Relaxed surfaces of AlBiBa6B6O18 (P-3m1)

Miller indices refer to the conventional cell with roughly a = 5.3 Å, c = 17.3 Å. A slab's termination, or an adsorbate's site, needn't be the most stable one. Unless it was free, the lattice is the bulk crystal's, which may come from another functional.

A (10-12) slab (3 Al, 18 B, 18 Ba, 3 Bi and 54 O atoms), relaxed in r2SCAN+rVV10 with the first 40 atoms held:
96
Lattice="5.3342 0 0 0 19.5606 0 0 0 28.0927" pbc="T T F"
O 2.667 0.464 11.798
B 0 13.242 11.843
Ba 2.667 16.684 11.941
O 2.667 7.304 11.972
O 0 16.544 12.049
Ba 0 7.164 12.08
O 0 3.823 12.223
B 2.667 10.606 12.178
Ba 2.667 4.655 12.483
O 1.45 10.27 12.795
O 3.884 10.27 12.795
O 0 12.582 13.084
B 0 15.891 13.263
B 0 3.15 13.423
Ba 2.667 13.282 13.612
O 1.193 15.567 13.871
O 4.141 15.567 13.871
Bi 2.667 1.053 14.046
O 1.191 2.848 14.042
O 4.143 2.848 14.042
Al 0 10.833 14.046
O 1.191 18.817 14.051
O 4.143 18.817 14.051
O 1.193 6.098 14.222
O 4.141 6.098 14.222
Ba 2.667 8.383 14.481
B 0 18.516 14.669
B 0 5.775 14.83
O 0 9.083 15.009
O 1.45 11.396 15.298
O 3.884 11.396 15.298
Ba 2.667 17.01 15.61
B 2.667 11.06 15.915
O 0 17.843 15.87
O 0 5.122 16.044
Ba 0 14.502 16.012
O 2.667 14.362 16.121
Ba 2.667 4.982 16.152
B 0 8.424 16.249
O 2.667 1.641 16.295
O 0 10.859 7.903
O 2.667 6.237 8.201
Ba 2.667 10.438 8.342
B 0 12.144 8.432
Ba 0 6.968 8.503
O 1.236 12.692 8.803
O 4.099 12.692 8.803
B 2.667 17.958 9.304
B 2.667 5.61 9.394
Ba 0 15.383 9.441
O 1.414 17.965 9.419
O 3.921 17.965 9.419
O 2.667 15.147 9.691
Bi 0 3.503 10.008
Al 2.667 13.421 10.037
O 1.462 5.316 10.07
O 3.872 5.316 10.07
O 1.477 8.426 10.163
O 3.857 8.426 10.163
O 1.456 1.955 10.47
O 3.878 1.955 10.47
Ba 0 10.59 10.691
B 2.667 8.04 10.77
B 2.667 1.493 10.88
O 2.667 11.203 10.941
O 1.212 13.567 11.292
O 4.122 13.567 11.292
Ba 0 19.327 11.369
Ba 0 2.339 16.723
O 1.212 8.099 16.801
O 4.122 8.099 16.801
B 2.667 0.612 17.213
O 2.667 10.463 17.152
B 2.667 13.626 17.323
Ba 0 11.076 17.402
O 1.456 0.15 17.623
O 3.878 0.15 17.623
O 1.477 13.239 17.929
O 3.857 13.239 17.929
O 1.462 16.35 18.023
O 3.872 16.35 18.023
Al 2.667 8.245 18.055
Bi 0 18.162 18.085
O 2.667 6.519 18.402
O 1.414 3.701 18.674
O 3.921 3.701 18.674
Ba 0 6.283 18.652
B 2.667 16.055 18.698
B 2.667 3.708 18.789
O 1.236 8.974 19.29
O 4.099 8.974 19.29
Ba 0 14.697 19.59
B 0 9.521 19.661
Ba 2.667 11.228 19.751
O 2.667 15.429 19.891
O 0 10.807 20.189

A (10-10) slab (3 Al, 18 B, 18 Ba, 3 Bi and 54 O atoms), relaxed in r2SCAN+rVV10 with the first 50 atoms held:
96
Lattice="5.3342 0 0 0 17.2412 0 0 0 31.1985" pbc="T T F"
B 0 1.083 12.52
B 0 4.088 12.52
B 0 7.066 12.52
Ba 0 11.058 12.52
Ba 0 15.287 12.52
O 2.667 10.201 12.684
O 2.667 16.154 12.655
O 1.193 4.09 13.209
O 4.141 4.09 13.209
O 1.474 13.151 13.37
O 3.861 13.151 13.37
O 0 1.087 13.924
O 0 7.04 13.895
Ba 2.667 1.954 14.059
Ba 2.667 6.183 14.059
B 2.667 10.175 14.059
B 2.667 13.153 14.059
B 2.667 16.159 14.059
O 1.476 10.201 14.747
O 3.859 10.201 14.747
O 1.45 16.154 14.762
O 3.884 16.154 14.762
O 2.667 13.151 15.437
Al 0 0 15.599
Ba 0 4.162 15.599
Bi 0 8.621 15.599
Ba 0 13.079 15.599
O 2.667 4.09 15.761
O 1.45 1.087 16.437
O 3.884 1.087 16.437
O 1.476 7.04 16.451
O 3.859 7.04 16.451
B 2.667 1.083 17.139
B 2.667 4.088 17.139
B 2.667 7.066 17.139
Ba 2.667 11.058 17.139
Ba 2.667 15.287 17.139
O 0 10.201 17.303
O 0 16.154 17.274
O 1.474 4.09 17.828
O 3.861 4.09 17.828
O 1.193 13.151 17.99
O 4.141 13.151 17.99
O 2.667 1.087 18.544
O 2.667 7.04 18.515
Ba 0 1.954 18.679
Ba 0 6.183 18.679
B 0 10.175 18.679
B 0 13.153 18.679
B 0 16.159 18.679
Ba 2.667 11.148 7.942
O 0 10.239 8.075
Ba 2.667 15.445 8.135
O 0 16.397 8.212
O 1.227 13.257 8.641
O 4.107 13.257 8.641
B 0 13.267 9.284
B 0 10.256 9.412
B 0 16.451 9.543
O 1.204 10.315 10.159
O 4.13 10.315 10.159
O 1.266 16.385 10.249
O 4.068 16.385 10.249
O 0 13.262 10.69
Ba 2.667 12.9 10.935
Ba 2.667 3.879 11.032
Bi 2.667 8.67 10.998
O 0 4.096 11.151
Al 2.667 17.212 11.25
O 1.257 1.134 11.884
O 4.077 1.134 11.884
O 1.219 7.175 11.876
O 4.115 7.175 11.876
O 1.219 10.066 19.322
O 4.115 10.066 19.322
O 1.257 16.107 19.314
O 4.077 16.107 19.314
Al 2.667 0.03 19.948
O 0 13.145 20.048
Bi 2.667 8.571 20.201
Ba 2.667 13.363 20.166
Ba 2.667 4.341 20.263
O 0 3.979 20.509
O 1.266 0.856 20.949
O 4.068 0.856 20.949
O 1.204 6.926 21.039
O 4.13 6.926 21.039
B 0 0.79 21.655
B 0 6.985 21.786
B 0 3.975 21.915
O 1.227 3.984 22.558
O 4.107 3.984 22.558
O 0 0.844 22.986
Ba 2.667 1.796 23.063
O 0 7.002 23.124
Ba 2.667 6.093 23.256

A (0001) slab (2 Al, 12 B, 12 Ba, 2 Bi and 36 O atoms), relaxed in r2SCAN+rVV10 with the first 42 atoms held:
64
Lattice="5.3342 0 0 0 9.2391 0 0 0 33.0412" pbc="T T F"
Ba 0 0 12.358
O 2.667 0.162 12.43
B 2.667 1.54 12.433
O 1.474 2.229 12.43
O 3.861 2.229 12.43
Ba 2.667 4.62 12.358
O 0 4.781 12.43
B 0 6.159 12.433
O 1.193 6.848 12.43
O 4.141 6.848 12.43
Ba 0 3.08 14.567
Ba 2.667 7.699 14.567
O 1.45 0.837 15.433
O 3.884 0.837 15.433
B 2.667 1.54 15.438
O 2.667 2.945 15.433
O 1.217 5.457 15.433
O 4.118 5.457 15.433
B 0 6.159 15.438
O 0 7.564 15.433
Al 0 0 16.521
Al 2.667 4.62 16.521
O 0 1.675 17.608
B 0 3.08 17.603
O 1.217 3.782 17.608
O 4.118 3.782 17.608
O 2.667 6.294 17.608
B 2.667 7.699 17.603
O 1.45 8.402 17.608
O 3.884 8.402 17.608
Ba 2.667 1.54 18.474
Ba 0 6.159 18.474
O 1.193 2.391 20.611
O 4.141 2.391 20.611
B 0 3.08 20.608
O 0 4.458 20.611
O 1.474 7.01 20.611
O 3.861 7.01 20.611
B 2.667 7.699 20.608
O 2.667 9.077 20.611
Ba 0 0 20.683
Ba 2.667 4.62 20.683
Bi 0 9.097 8.029
O 1.471 0.754 9.146
O 3.863 0.754 9.146
B 2.667 1.534 9.243
O 0 7.642 9.423
O 2.667 2.793 9.544
B 0 6.118 9.514
O 1.201 5.563 9.608
O 4.133 5.563 9.608
Ba 0 3.253 10.253
Ba 2.667 7.534 10.364
Ba 0 6.324 22.677
Ba 2.667 1.366 22.788
O 1.466 8.295 23.433
O 3.868 8.295 23.433
O 0 1.826 23.498
B 2.667 7.741 23.527
O 2.667 6.217 23.618
B 0 3.086 23.798
O 1.196 3.865 23.895
O 4.138 3.865 23.895
Bi 2.667 4.762 25.013

A (10-12) slab (5 Al, 30 B, 30 Ba, 5 Bi and 90 O atoms), relaxed in r2SCAN+rVV10 with the first 58 atoms held:
160
Lattice="5.3342 0 0 0 19.5606 0 0 0 36.2362" pbc="T T F"
O 1.193 6.098 14.222
O 4.141 6.098 14.222
Ba 2.667 8.383 14.481
B 0 18.516 14.669
B 0 5.775 14.83
O 0 9.083 15.009
O 1.45 11.396 15.298
O 3.884 11.396 15.298
Ba 2.667 17.01 15.61
B 2.667 11.06 15.915
O 0 17.843 15.87
O 0 5.122 16.044
Ba 0 14.502 16.012
O 2.667 14.362 16.121
Ba 2.667 4.982 16.152
B 0 8.424 16.249
O 2.667 1.641 16.295
Ba 0 2.474 16.555
O 1.217 8.088 16.866
O 4.118 8.088 16.866
O 2.667 10.4 17.155
B 2.667 13.709 17.334
B 2.667 0.968 17.495
Ba 0 11.1 17.684
O 1.474 13.385 17.943
O 3.861 13.385 17.943
O 1.476 0.666 18.114
O 3.859 0.666 18.114
Al 2.667 8.651 18.118
O 1.476 16.635 18.122
O 3.859 16.635 18.122
Bi 0 18.431 18.118
O 1.474 3.916 18.293
O 3.861 3.916 18.293
Ba 0 6.202 18.553
B 2.667 16.334 18.741
B 2.667 3.593 18.902
O 2.667 6.901 19.081
O 1.217 9.214 19.37
O 4.118 9.214 19.37
Ba 0 14.828 19.681
O 2.667 15.661 19.941
B 0 8.878 19.987
O 2.667 2.94 20.115
Ba 2.667 12.32 20.084
Ba 0 2.8 20.224
O 0 12.18 20.193
B 2.667 6.242 20.321
O 0 19.02 20.367
Ba 2.667 0.292 20.627
O 1.45 5.906 20.938
O 3.884 5.906 20.938
O 0 8.218 21.227
B 0 11.527 21.406
B 0 18.347 21.567
Ba 2.667 8.918 21.755
O 1.193 11.203 22.015
O 4.141 11.203 22.015
O 0 10.716 7.803
O 2.667 6.21 8.076
Ba 2.667 10.292 8.232
Ba 0 6.942 8.364
B 0 11.918 8.471
O 1.218 12.433 8.936
O 4.116 12.433 8.936
B 2.667 17.763 9.213
B 2.667 5.57 9.262
O 1.413 17.741 9.316
O 3.921 17.741 9.316
Ba 0 15.063 9.438
O 2.667 14.779 9.707
O 1.461 5.269 9.936
O 3.873 5.269 9.936
Bi 0 3.424 9.964
O 1.469 8.455 9.969
O 3.865 8.455 9.969
Al 2.667 13.081 10.216
O 1.454 1.913 10.64
O 3.881 1.913 10.64
B 2.667 8.117 10.586
Ba 0 10.523 10.767
B 2.667 1.371 10.946
O 2.667 11.198 11.029
Ba 0 19.138 11.293
O 1.197 13.44 11.489
O 4.137 13.44 11.489
O 2.667 0.2 11.706
O 2.667 7.483 11.813
Ba 2.667 16.309 11.763
Ba 0 7.017 11.948
O 0 16.491 11.939
O 0 3.988 12.054
B 0 13.16 12.107
B 2.667 10.583 12.282
Ba 2.667 4.655 12.395
O 1.457 10.261 12.902
O 3.877 10.261 12.902
B 0 3.177 13.241
B 0 15.912 13.204
O 0 12.556 13.368
Ba 2.667 13.271 13.732
O 1.19 2.867 13.826
O 4.145 2.867 13.826
O 1.188 15.611 13.837
O 4.146 15.611 13.837
Bi 2.667 0.972 13.946
O 1.187 18.837 14.055
O 4.147 18.837 14.055
Al 0 10.832 14.166
Al 0 6.47 22.071
O 1.187 18.025 22.181
O 4.147 18.025 22.181
Bi 2.667 16.329 22.291
O 1.188 1.691 22.4
O 4.146 1.691 22.4
O 1.19 14.434 22.411
O 4.145 14.434 22.411
Ba 2.667 4.031 22.505
O 0 4.746 22.868
B 0 1.389 23.032
B 0 14.124 22.996
O 1.457 7.041 23.334
O 3.877 7.041 23.334
Ba 2.667 12.647 23.841
B 2.667 6.719 23.954
B 0 4.142 24.13
O 0 13.314 24.182
O 0 0.811 24.297
Ba 0 10.285 24.288
O 2.667 9.819 24.423
Ba 2.667 0.993 24.473
O 2.667 17.102 24.53
O 1.197 3.861 24.747
O 4.137 3.861 24.747
Ba 0 17.725 24.944
O 2.667 6.104 25.207
B 2.667 15.931 25.291
Ba 0 6.779 25.469
O 1.454 15.389 25.597
O 3.881 15.389 25.597
B 2.667 9.185 25.65
Al 2.667 4.221 26.02
O 1.469 8.847 26.267
O 3.865 8.847 26.267
O 1.461 12.033 26.3
O 3.873 12.033 26.3
Bi 0 13.877 26.273
O 2.667 2.523 26.53
Ba 0 2.239 26.798
O 1.413 19.122 26.92
O 3.921 19.122 26.92
B 2.667 11.731 26.974
B 2.667 19.099 27.023
O 1.218 4.869 27.301
O 4.116 4.869 27.301
B 0 5.383 27.765
Ba 0 10.36 27.872
Ba 2.667 7.01 28.004
O 2.667 11.092 28.161
O 0 6.586 28.433
